Relaxed crystal structures

GeIBr2 (C2/m), relaxed in r2SCAN+rVV10:
{"group": "C2/m", "cell": {"a": 6.982, "b": 11.659, "c": 7.864, "beta": 109.63}, "sites": [["Ge", "4i", 0.0507, 0, 0.1644], ["I", "4i", 0.2587, 0, 0.7434], ["Br", "8j", 0.2453, 0.1614, 0.2678]]}

InI2Br (C2/m), relaxed in r2SCAN+rVV10:
{"group": "C2/m", "cell": {"a": 7.284, "b": 13.299, "c": 7.341, "beta": 106.39}, "sites": [["In", "4i", 0.163, 0, 0.8453], ["Br", "4i", 0.2153, 0, 0.2189], ["I", "8j", 0.2792, 0.1718, 0.7312]]}

AuI2Br (P-1), relaxed in r2SCAN+rVV10:
{"group": "P-1", "cell": {"a": 4.327, "b": 6.743, "c": 11.076, "alpha": 83.77, "beta": 63.51, "gamma": 73.18}, "sites": [["Au", "2i", -0.0067, 0.0344, 0.1697], ["Br", "2i", 0.0308, 0.2471, 0.9629], ["I", "2i", 0.0013, 0.3546, 0.2857], ["I", "2i", -0.0082, 0.8091, 0.3764]]}

Te8IBr (P1), relaxed in r2SCAN+rVV10:
{"group": "P1", "cell": {"a": 4.517, "b": 4.371, "c": 20.906, "alpha": 85.09, "beta": 96.52, "gamma": 120.7}, "sites": [["Br", "1a", 0.262, 0.008, 0], ["Te", "1a", 0.1465, 0.2843, 0.0945], ["Te", "1a", 0.9458, 0.7095, 0.1854], ["Te", "1a", 0.5189, 0.9465, 0.2828], ["Te", "1a", 0.2943, 0.188, 0.3799], ["Te", "1a", 1.0626, 0.6182, 0.4746], ["Te", "1a", 0.6267, 0.8615, 0.5715], ["Te", "1a", 0.3884, 0.0998, 0.6687], ["Te", "1a", 1.1211, 0.5264, 0.7602], ["I", "1a", 0.6204, 0.8095, 0.865]]}

Te8IBr (P1), relaxed in r2SCAN+rVV10:
{"group": "P1", "cell": {"a": 4.447, "b": 7.401, "c": 13.356, "alpha": 75.54, "beta": 110.83, "gamma": 72.84}, "sites": [["Br", "1a", 0.034, 0.004, 0.013], ["Te", "1a", 0.4981, 0.0485, 0.1876], ["Te", "1a", 0.1762, 0.4684, 0.1254], ["Te", "1a", 0.9191, 0.5162, 0.2884], ["Te", "1a", 0.4916, 0.5516, 0.4596], ["Te", "1a", 0.2004, -0.0046, 0.3972], ["Te", "1a", 0.9586, 0.0318, 0.5683], ["Te", "1a", 0.5172, 0.076, 0.7337], ["Te", "1a", 1.2824, 0.4966, 0.6686], ["I", "1a", 1.1449, 0.5384, 0.8582]]}

TeI2Br2 (P-1), relaxed in r2SCAN+rVV10:
{"group": "P-1", "cell": {"a": 7.12, "b": 6.83, "c": 8.149, "alpha": 76.87, "beta": 92.03, "gamma": 82.25}, "sites": [["Te", "2i", 0.7508, 0.0086, 0.8451], ["Br", "2i", 0.1017, 0.7576, 0.9194], ["Br", "2i", 0.6313, 0.7741, 0.6776], ["I", "2i", 0.3877, 0.2736, 0.821], ["I", "2i", 0.8721, 0.2683, 0.5686]]}

Te4I2Br2 (Cm), relaxed in r2SCAN+rVV10:
{"group": "Cm", "cell": {"a": 6.705, "b": 15.946, "c": 5.685, "beta": 101.53}, "sites": [["Te", "2a", 0.8334, 0, 0.6845], ["Te", "2a", 0.2284, 0, 0.2936], ["Te", "4b", 0.0322, 0.1307, -0.0514], ["Br", "4b", 0.355, 0.1261, 0.6273], ["I", "4b", 0.7417, 0.1699, 0.2374]]}

Au2IBr (C2/m), relaxed in r2SCAN+rVV10:
{"group": "C2/m", "cell": {"a": 13.796, "b": 10.636, "c": 4.956, "beta": 138.55}, "sites": [["Au", "8j", 0.1308, 0.1407, -0.053], ["Br", "4i", 0.2705, 0, -0.0661], ["I", "4g", 0, 0.2912, 0]]}

Au4I3Br (Cm), relaxed in r2SCAN+rVV10:
{"group": "Cm", "cell": {"a": 10.066, "b": 10.051, "c": 5.164, "beta": 91.89}, "sites": [["Au", "4b", 0, 0.1466, 0], ["Au", "4b", 0.2022, 0.3509, 0.9997], ["I", "2a", 0.5737, 0, 0.3205], ["I", "4b", 0.3484, 0.2217, 0.6761], ["Br", "2a", 0.1235, 0, 0.3122]]}

Au4I5Br (P1), relaxed in r2SCAN+rVV10:
{"group": "P1", "cell": {"a": 4.382, "b": 10.771, "c": 8.445, "alpha": 64.34, "beta": 72.87, "gamma": 91.62}, "sites": [["Au", "1a", 0.208, 0.946, 0.342], ["Au", "1a", 0.1431, 0.7111, 0.0769], ["Au", "1a", 0.4326, 0.5977, 0.368], ["Au", "1a", 0.3126, 0.1517, 0.7956], ["I", "1a", 0.09, 0.1727, 0.1083], ["I", "1a", -0.1454, 0.9196, 0.9403], ["I", "1a", 0.3409, 0.7241, 0.5766], ["I", "1a", 0.4654, 0.5017, 0.1258], ["I", "1a", 0.7735, 0.3765, 0.6511], ["Br", "1a", 0.5139, 0.1277, 0.5069]]}

Au2I5Br (P1), relaxed in r2SCAN+rVV10:
{"group": "P1", "cell": {"a": 4.386, "b": 6.932, "c": 11.089, "alpha": 83.86, "beta": 64.43, "gamma": 71.45}, "sites": [["Au", "1a", 0.9933, 0.0344, 0.171], ["Au", "1a", 0.0165, 0.9621, 0.8229], ["Br", "1a", 0.0305, 0.2333, 0.9598], ["I", "1a", 0.9924, 0.7352, 0.0359], ["I", "1a", 0.0002, 0.3479, 0.2852], ["I", "1a", 1.0113, 0.6493, 0.7066], ["I", "1a", 0.9916, 0.8178, 0.3791], ["I", "1a", 0.0052, 0.1983, 0.6224]]}

AuI2Br (P-1), relaxed in r2SCAN+D4:
{"group": "P-1", "cell": {"a": 4.421, "b": 6.761, "c": 11.125, "alpha": 83.9, "beta": 64.73, "gamma": 71.59}, "sites": [["Au", "2i", 0.9976, 0.0338, 0.1683], ["Br", "2i", 0.0326, 0.245, 0.9632], ["I", "2i", 0.0106, 0.352, 0.283], ["I", "2i", 0.9957, 0.8091, 0.3733]]}

AuI2Br (P-1), relaxed in r2SCAN+rVV10:
{"group": "P-1", "cell": {"a": 4.405, "b": 6.731, "c": 10.374, "alpha": 85.13, "beta": 95.23, "gamma": 114.15}, "sites": [["Au", "2i", 0.861, 0.0054, 0.1673], ["Br", "2i", -0.0113, 0.2484, 0.9627], ["I", "2i", 0.7448, 0.3032, 0.2798], ["I", "2i", 0.7283, 0.7546, 0.3782]]}

AuI2Br (C2/m), relaxed in r2SCAN+rVV10:
{"group": "C2/m", "cell": {"a": 4.316, "b": 21.48, "c": 7.309, "beta": 116.64}, "sites": [["Au", "4g", 0, 0.087, 0], ["Br", "4i", 0.0008, 0, 0.2368], ["I", "8j", -0.014, 0.1722, 0.2474]]}
